Relaxed structures from a DFT study of NbI adsorbed on Si-terminated NbSi2(10-12)

They can include metastable forms and reference structures, such as a clean host or a free molecule. Learned potentials proposed many of the starting structures, and made any amorphous part.

A slab (INb28Si60), relaxed in rev-vdW-DF2 with the first 45 atoms held:
89
Lattice="14.3393 0 0 -4.658 10.7008 0 0 0 25" pbc="T T F"
Si 10.837 1.617 6
Si 6.56 2.243 6.037
Si -0.275 5.184 6
Si 9.787 5.81 6.037
Si 2.952 8.751 6
Si -1.325 9.377 6.037
Si 13.782 0.504 6.487
Si 2.67 4.071 6.487
Si 5.897 7.638 6.487
Nb 8.364 0.541 6.881
Si 4.105 1.081 6.863
Nb 11.592 4.108 6.881
Si 7.332 4.648 6.863
Nb 0.479 7.674 6.881
Si 10.559 8.215 6.863
Nb 0.284 2.986 7.313
Nb 3.511 6.553 7.313
Nb 6.738 10.12 7.313
Nb 1.702 0.082 7.744
Nb 4.929 3.648 7.744
Nb 8.156 7.215 7.744
Si 9.119 3.031 7.763
Si -1.993 6.598 7.763
Si 1.234 10.165 7.763
Si 12.238 1.901 8.138
Si 1.126 5.468 8.138
Si 4.353 9.035 8.138
Si 6.803 2.023 8.588
Si 2.526 2.649 8.626
Si 10.03 5.59 8.588
Si 5.753 6.216 8.626
Si -1.082 9.157 8.588
Si 8.981 9.783 8.626
Si 9.748 0.911 9.076
Si -1.364 4.478 9.076
Si 1.863 8.045 9.076
Nb 4.331 0.947 9.47
Si 0.071 1.487 9.451
Nb 7.558 4.514 9.47
Si 3.298 5.054 9.451
Nb 10.785 8.081 9.47
Si 6.525 8.621 9.451
Nb 10.589 3.393 9.901
Nb -0.523 6.96 9.901
Nb 2.704 10.526 9.901
Nb 12.007 0.506 10.325
Si 5.089 3.418 10.319
Nb 0.897 4.033 10.299
Si 8.306 6.99 10.322
Nb 4.115 7.628 10.322
Si -2.794 10.553 10.32
Si 8.224 2.299 10.719
Si 11.433 5.857 10.71
Si 0.335 9.437 10.733
Si 2.737 2.416 11.232
Si 12.827 3.038 11.171
Si 1.729 6.633 11.179
Si 4.951 10.207 11.181
Si 5.954 5.999 11.265
Si 9.176 9.564 11.264
Si 5.7 1.318 11.718
Si 8.936 4.889 11.706
Si -2.164 8.45 11.706
Nb 0.325 1.384 12.036
Nb 3.536 4.946 12.031
Si -0.709 5.431 11.975
Nb 6.762 8.518 12.046
Si 2.556 9.042 12.218
Si 10.464 1.911 12.254
Nb 3.35 0.199 12.412
Nb 6.587 3.767 12.408
Nb 9.814 7.335 12.422
Nb 7.954 0.886 12.875
Si 1.126 3.885 12.944
Nb 11.219 4.482 12.902
Si 4.365 7.411 12.95
Nb 0.063 7.968 12.884
Si 12.275 0.309 12.957
Si 4.173 2.649 13.198
Si 7.438 6.21 13.217
Si -3.68 9.776 13.209
Si 13.054 2.807 13.598
Si 8.911 3.304 13.606
Si 1.817 6.206 13.608
Si 4.986 9.807 13.59
Si 1.017 10.415 13.616
Si -2.322 6.868 13.707
Nb -0.492 5.29 14.531
I 0.026 4.827 17.11

A slab (INb28Si60), relaxed in rev-vdW-DF2 with the first 45 atoms held:
89
Lattice="14.3393 0 0 -4.658 10.7008 0 0 0 25" pbc="T T F"
Si 10.837 1.617 6
Si 6.56 2.243 6.037
Si -0.275 5.184 6
Si 9.787 5.81 6.037
Si 2.952 8.751 6
Si -1.325 9.377 6.037
Si 13.782 0.504 6.487
Si 2.67 4.071 6.487
Si 5.897 7.638 6.487
Nb 8.364 0.541 6.881
Si 4.105 1.081 6.863
Nb 11.592 4.108 6.881
Si 7.332 4.648 6.863
Nb 0.479 7.674 6.881
Si 10.559 8.215 6.863
Nb 0.284 2.986 7.313
Nb 3.511 6.553 7.313
Nb 6.738 10.12 7.313
Nb 1.702 0.082 7.744
Nb 4.929 3.648 7.744
Nb 8.156 7.215 7.744
Si 9.119 3.031 7.763
Si -1.993 6.598 7.763
Si 1.234 10.165 7.763
Si 12.238 1.901 8.138
Si 1.126 5.468 8.138
Si 4.353 9.035 8.138
Si 6.803 2.023 8.588
Si 2.526 2.649 8.626
Si 10.03 5.59 8.588
Si 5.753 6.216 8.626
Si -1.082 9.157 8.588
Si 8.981 9.783 8.626
Si 9.748 0.911 9.076
Si -1.364 4.478 9.076
Si 1.863 8.045 9.076
Nb 4.331 0.947 9.47
Si 0.071 1.487 9.451
Nb 7.558 4.514 9.47
Si 3.298 5.054 9.451
Nb 10.785 8.081 9.47
Si 6.525 8.621 9.451
Nb 10.589 3.393 9.901
Nb -0.523 6.96 9.901
Nb 2.704 10.526 9.901
Nb 11.993 0.494 10.304
Si 5.1 3.449 10.331
Nb 0.893 4.051 10.328
Si 8.32 6.994 10.33
Nb 4.115 7.633 10.3
Si -2.805 10.555 10.308
Si 8.226 2.292 10.716
Si 11.454 5.864 10.706
Si 0.348 9.414 10.705
Si 2.774 2.428 11.1
Si 12.842 3.042 11.167
Si 1.734 6.605 11.185
Si 4.937 10.209 11.174
Si 5.898 6.009 11.252
Si 9.181 9.583 11.269
Si 5.728 1.346 11.596
Si 8.98 4.857 11.704
Si -2.169 8.457 11.698
Nb 6.752 8.552 12.04
Nb 0.365 1.384 12.068
Nb 3.524 4.896 12.068
Si 10.478 1.869 12.188
Si -0.709 5.487 12.169
Si 2.572 9.047 12.205
Nb 3.374 0.186 12.385
Nb 6.634 3.792 12.39
Nb 9.846 7.344 12.395
Nb 0.084 7.989 12.847
Si 12.319 0.267 12.943
Nb 7.931 0.896 12.909
Nb 11.207 4.444 12.868
Si 4.329 7.356 12.936
Si 1.074 3.878 12.995
Si 7.511 6.305 13.05
Si -3.66 9.746 13.223
Si 2.973 2.488 13.475
Si 12.917 2.682 13.584
Si 9.009 3.214 13.614
Si 1.702 6.188 13.606
Si -2.173 6.862 13.62
Si 4.907 9.72 13.575
Si 0.952 10.235 13.74
Nb 5.397 2.019 14.047
I 5.865 4.46 15.297

A slab (INb28Si60), relaxed in rev-vdW-DF2 with the first 45 atoms held:
89
Lattice="14.3393 0 0 -4.658 10.7008 0 0 0 25" pbc="T T F"
Si 10.837 1.617 6
Si 6.56 2.243 6.037
Si -0.275 5.184 6
Si 9.787 5.81 6.037
Si 2.952 8.751 6
Si -1.325 9.377 6.037
Si 13.782 0.504 6.487
Si 2.67 4.071 6.487
Si 5.897 7.638 6.487
Nb 8.364 0.541 6.881
Si 4.105 1.081 6.863
Nb 11.592 4.108 6.881
Si 7.332 4.648 6.863
Nb 0.479 7.674 6.881
Si 10.559 8.215 6.863
Nb 0.284 2.986 7.313
Nb 3.511 6.553 7.313
Nb 6.738 10.12 7.313
Nb 1.702 0.082 7.744
Nb 4.929 3.648 7.744
Nb 8.156 7.215 7.744
Si 9.119 3.031 7.763
Si -1.993 6.598 7.763
Si 1.234 10.165 7.763
Si 12.238 1.901 8.138
Si 1.126 5.468 8.138
Si 4.353 9.035 8.138
Si 6.803 2.023 8.588
Si 2.526 2.649 8.626
Si 10.03 5.59 8.588
Si 5.753 6.216 8.626
Si -1.082 9.157 8.588
Si 8.981 9.783 8.626
Si 9.748 0.911 9.076
Si -1.364 4.478 9.076
Si 1.863 8.045 9.076
Nb 4.331 0.947 9.47
Si 0.071 1.487 9.451
Nb 7.558 4.514 9.47
Si 3.298 5.054 9.451
Nb 10.785 8.081 9.47
Si 6.525 8.621 9.451
Nb 10.589 3.393 9.901
Nb -0.523 6.96 9.901
Nb 2.704 10.526 9.901
Nb 12.009 0.51 10.33
Si 5.081 3.421 10.32
Nb 0.895 4.041 10.307
Si 8.304 6.99 10.315
Nb 4.116 7.633 10.323
Si -2.789 10.559 10.311
Si 8.22 2.303 10.719
Si 11.431 5.864 10.731
Si 0.344 9.443 10.726
Si 2.745 2.421 11.226
Si 12.823 3.05 11.159
Si 5.955 6.003 11.245
Si 1.729 6.64 11.194
Si 4.955 10.21 11.188
Si 9.179 9.569 11.259
Si 5.702 1.322 11.717
Si 8.949 4.903 11.711
Si -2.148 8.463 11.664
Nb 0.341 1.378 12.015
Nb 3.526 4.949 12.047
Si -0.713 5.422 11.987
Nb 6.772 8.524 12.046
Si 2.567 9.034 12.212
Si 10.48 1.888 12.263
Nb 3.356 0.202 12.407
Nb 6.586 3.776 12.4
Nb 9.809 7.347 12.41
Nb 7.952 0.878 12.874
Nb 0.063 7.985 12.873
Si 12.271 0.29 12.971
Si 1.113 3.863 12.979
Nb 11.237 4.513 12.987
Si 4.405 7.361 12.956
Si 4.172 2.644 13.204
Si 7.412 6.209 13.212
Si -3.649 9.764 13.195
Si 8.883 3.265 13.545
Si 13.136 2.747 13.552
Si 1.744 6.177 13.638
Si 4.915 9.734 13.59
Si 1.024 10.413 13.61
Si -2.306 7.065 13.686
Nb -0.695 5.23 14.479
I 11.389 4.571 16.047
